Relaxed structures from a DFT study of C on Si's site next to F on O's site in SiO2 (P3221)

They can include metastable forms, forms that only their symmetry keeps from distorting, and reference structures, such as a clean host or a free molecule. Many lattices were held, and may come from another functional. Learned potentials proposed many of the starting structures, and made any amorphous part.

A supercell with the defect (1 C, 1 F, 47 O and 23 Si atoms, charge +1), relaxed in r2SCAN:
72
Lattice="0 -8.5203 -5.416 0 8.5203 -5.416 9.8384 0 -5.416" pbc="T T T"
O 8.049 0.627 -13.893
O 6.118 -1.072 -13.412
O 8.649 3.11 -13.273
Si 7.124 0.015 -12.722
Si 9.693 -4.302 -12.62
Si 9.647 4.201 -12.63
O 8.753 -3.138 -12.02
O 6.24 1.173 -12.02
O 8.787 5.327 -11.869
O 8.082 -0.655 -11.605
O 3.229 -0.621 -11.48
O 5.746 3.698 -11.404
Si 8.678 -1.979 -10.901
Si 3.743 -2.01 -10.847
Si 6.247 2.261 -10.821
Si 8.684 6.513 -10.787
O 7.7 -5.96 -10.255
O 5.212 -1.783 -10.212
O 2.76 2.408 -10.183
O 7.721 2.471 -10.216
O 2.755 -2.519 -9.676
O 7.711 -2.425 -9.685
O 7.586 6.045 -9.688
O 0.288 1.767 -9.606
O 5.252 1.776 -9.646
Si 8.631 -6.502 -9.051
Si 6.25 -2.22 -9.058
Si 6.129 6.267 -9.089
Si 1.319 -2.314 -8.981
Si 3.778 1.954 -9.021
Si 8.701 1.978 -9.026
O 5.514 4.917 -8.506
O 0.806 -3.713 -8.376
O 5.806 -3.626 -8.383
O 3.332 0.534 -8.367
O 8.141 0.605 -8.392
O 6.258 -1.129 -7.858
O 8.748 3.086 -7.853
O 3.842 -5.253 -7.783
O 3.78 3.066 -7.849
O 1.498 -1.268 -7.746
Si 4.7 4.253 -7.262
Si 4.907 -4.212 -7.201
Si 2.454 -0.116 -7.196
Si 7.227 0.001 -7.21
O 4.045 -2.865 -6.605
O 3.78 5.387 -6.591
O 1.308 -7.411 -6.55
O 6.269 1.103 -6.518
O 1.631 0.949 -6.353
O 0.822 3.48 -6.188
O 5.731 3.666 -6.168
O 3.582 -0.762 -6.084
O 8.181 -0.653 -6.082
O 0.783 -4.897 -6.022
C 4.272 -1.822 -5.889
Si 1.279 -6.294 -5.382
Si 1.37 2.212 -5.369
Si 6.224 2.312 -5.437
O 5.172 -1.765 -4.988
O 0.305 -1.721 -4.84
O 2.761 2.641 -4.681
O 0.257 6.784 -4.638
F 2.641 -2.608 -4.199
O 0.326 1.731 -4.236
O 5.228 1.916 -4.217
Si 1.207 -2.249 -3.613
Si 3.777 2.131 -3.539
O 0.653 -3.612 -2.981
O 3.263 0.744 -2.899
O 1.405 -1.102 -2.511
Si 2.307 0.035 -1.803

A supercell with the defect (1 C, 1 F, 47 O and 23 Si atoms, charge +1), relaxed in HSE06:
72
Lattice="0 -8.5203 -5.416 0 8.5203 -5.416 9.8384 0 -5.416" pbc="T T T"
O 8.051 0.639 -13.885
O 6.123 -1.06 -13.422
O 8.664 3.117 -13.279
Si 7.128 0.017 -12.724
Si 9.699 -4.302 -12.621
Si 9.66 4.199 -12.628
O 8.764 -3.145 -12.011
O 6.247 1.166 -12.013
O 8.806 5.308 -11.843
O 8.082 -0.666 -11.618
O 3.24 -0.637 -11.495
O 5.737 3.685 -11.406
Si 8.672 -1.982 -10.903
Si 3.739 -2.018 -10.846
Si 6.237 2.253 -10.819
Si 8.684 6.506 -10.783
O 7.688 -5.954 -10.241
O 5.196 -1.789 -10.194
O 2.745 2.409 -10.172
O 7.701 2.471 -10.203
O 2.736 -2.514 -9.688
O 7.696 -2.426 -9.7
O 5.233 1.766 -9.658
O 7.57 6.049 -9.702
O 0.274 1.762 -9.621
Si 8.63 -6.495 -9.05
Si 6.248 -2.216 -9.056
Si 6.123 6.276 -9.089
Si 1.314 -2.308 -8.976
Si 3.77 1.958 -9.022
Si 8.695 1.987 -9.028
O 5.515 4.933 -8.497
O 0.811 -3.703 -8.366
O 5.818 -3.615 -8.365
O 3.327 0.547 -8.356
O 8.152 0.618 -8.382
O 6.271 -1.118 -7.868
O 3.788 3.075 -7.861
O 8.753 3.099 -7.865
O 3.85 -5.241 -7.796
O 1.507 -1.265 -7.746
Si 4.707 4.251 -7.264
Si 4.911 -4.21 -7.199
Si 2.459 -0.117 -7.191
Si 7.241 0 -7.212
O 4.057 -2.867 -6.596
O 3.789 5.371 -6.576
O 1.323 -7.425 -6.542
O 6.288 1.091 -6.504
O 1.638 0.935 -6.337
O 0.841 3.465 -6.209
O 5.74 3.65 -6.185
O 3.586 -0.772 -6.092
O 8.196 -0.671 -6.1
O 0.785 -4.914 -6.034
C 4.271 -1.826 -5.885
Si 1.275 -6.303 -5.385
Si 1.368 2.206 -5.371
Si 6.225 2.307 -5.438
O 5.153 -1.762 -4.975
O 0.286 -1.712 -4.829
O 2.748 2.636 -4.67
O 0.24 6.789 -4.616
O 0.309 1.74 -4.253
F 2.615 -2.619 -4.225
O 5.216 1.92 -4.232
Si 1.2 -2.242 -3.618
Si 3.776 2.137 -3.541
O 0.651 -3.594 -2.971
O 3.275 0.756 -2.888
O 1.423 -1.093 -2.528
Si 2.321 0.033 -1.806

A supercell with the defect (1 C, 1 F, 47 O and 23 Si atoms, charge +1), relaxed in PBEsol:
72
Lattice="0 -8.5203 -5.416 0 8.5203 -5.416 9.8384 0 -5.416" pbc="T T T"
O 8.047 0.603 -13.912
O 6.098 -1.082 -13.398
O 8.634 3.09 -13.252
Si 7.114 0.016 -12.723
Si 9.682 -4.302 -12.62
Si 9.638 4.201 -12.633
O 8.736 -3.12 -12.041
O 6.221 1.189 -12.04
O 8.767 5.344 -11.893
O 8.074 -0.631 -11.584
O 3.223 -0.598 -11.457
O 5.748 3.721 -11.385
Si 8.68 -1.971 -10.9
Si 3.747 -2.001 -10.846
Si 6.253 2.268 -10.822
Si 8.688 6.522 -10.788
O 7.722 -5.95 -10.27
O 5.233 -1.771 -10.231
O 2.778 2.424 -10.2
O 7.743 2.479 -10.235
O 2.778 -2.531 -9.656
O 7.731 -2.438 -9.668
O 7.604 6.035 -9.672
O 0.308 1.756 -9.587
O 5.272 1.768 -9.63
Si 8.637 -6.511 -9.05
Si 6.254 -2.226 -9.058
Si 6.131 6.259 -9.088
Si 1.324 -2.324 -8.982
Si 3.782 1.95 -9.022
Si 8.705 1.973 -9.026
O 5.512 4.895 -8.521
O 0.8 -3.737 -8.396
O 5.798 -3.646 -8.401
O 3.329 0.514 -8.388
O 8.138 0.583 -8.413
O 3.825 -5.268 -7.76
O 6.244 -1.143 -7.84
O 3.766 3.052 -7.828
O 8.725 3.074 -7.834
O 1.482 -1.285 -7.728
Si 4.691 4.253 -7.259
Si 4.899 -4.213 -7.198
Si 2.448 -0.119 -7.2
Si 7.22 0.004 -7.211
O 1.291 -7.394 -6.567
O 4.033 -2.857 -6.615
O 3.761 5.404 -6.61
O 6.252 1.119 -6.536
O 1.617 0.958 -6.366
O 0.823 3.506 -6.171
O 3.585 -0.747 -6.076
O 8.18 -0.627 -6.064
O 5.728 3.691 -6.145
O 0.776 -4.874 -6.004
C 4.273 -1.816 -5.892
Si 1.282 -6.284 -5.382
Si 1.377 2.223 -5.366
Si 6.23 2.321 -5.435
O 5.184 -1.764 -4.996
O 0.321 -1.704 -4.854
O 2.786 2.653 -4.696
O 0.278 6.792 -4.656
F 2.655 -2.611 -4.197
O 0.349 1.728 -4.215
O 5.252 1.906 -4.195
Si 1.209 -2.256 -3.616
Si 3.785 2.123 -3.536
O 0.646 -3.636 -3.007
O 3.26 0.72 -2.919
O 1.387 -1.119 -2.488
Si 2.297 0.035 -1.801

A supercell with the defect (1 C, 1 F, 47 O and 23 Si atoms, charge +1), relaxed in RPBE:
72
Lattice="0 -8.5203 -5.416 0 8.5203 -5.416 9.8384 0 -5.416" pbc="T T T"
O 8.067 0.572 -13.916
O 6.095 -1.094 -13.377
O 8.628 3.064 -13.231
Si 7.122 0.012 -12.714
Si 9.68 -4.296 -12.623
Si 9.621 4.201 -12.628
O 8.729 -3.103 -12.059
O 6.218 1.196 -12.049
O 8.728 5.358 -11.924
O 8.084 -0.611 -11.554
O 3.228 -0.581 -11.447
O 5.737 3.73 -11.376
Si 8.692 -1.968 -10.894
Si 3.756 -1.995 -10.847
Si 6.257 2.272 -10.821
Si 8.685 6.528 -10.799
O 7.739 -5.955 -10.27
O 5.256 -1.766 -10.252
O 2.801 2.45 -10.21
O 7.755 2.497 -10.244
O 7.749 -2.463 -9.658
O 7.614 6.031 -9.664
O 2.8 -2.532 -9.64
O 0.334 1.749 -9.575
O 5.288 1.754 -9.619
Si 6.262 -2.235 -9.062
Si 6.134 6.255 -9.083
Si 8.651 -6.529 -9.045
Si 1.326 -2.33 -8.993
Si 3.789 1.948 -9.021
Si 8.71 1.975 -9.027
O 5.516 4.879 -8.528
O 0.803 -3.752 -8.413
O 5.782 -3.656 -8.407
O 3.319 0.502 -8.405
O 8.147 0.572 -8.429
O 3.804 -5.282 -7.756
O 6.243 -1.145 -7.843
O 3.763 3.04 -7.81
O 8.713 3.071 -7.823
O 1.448 -1.283 -7.733
Si 4.69 4.253 -7.253
Si 4.879 -4.215 -7.196
Si 2.419 -0.111 -7.211
Si 7.219 0.01 -7.22
O 1.29 -7.377 -6.577
O 4.002 -2.852 -6.605
O 6.244 1.136 -6.558
O 3.746 5.41 -6.62
O 1.573 0.984 -6.406
O 3.555 -0.729 -6.059
O 8.181 -0.602 -6.054
O 0.814 3.549 -6.138
O 5.734 3.712 -6.125
O 0.782 -4.85 -5.994
C 4.255 -1.802 -5.884
Si 1.294 -6.269 -5.381
Si 1.374 2.237 -5.372
Si 6.238 2.324 -5.433
O 5.185 -1.738 -4.997
O 0.345 -1.705 -4.859
O 2.806 2.647 -4.723
O 0.296 6.786 -4.692
F 2.674 -2.637 -4.151
O 0.364 1.726 -4.203
O 5.267 1.888 -4.187
Si 1.212 -2.27 -3.602
Si 3.786 2.107 -3.544
O 0.636 -3.661 -3.018
O 3.255 0.692 -2.944
O 1.362 -1.134 -2.46
Si 2.291 0.032 -1.801
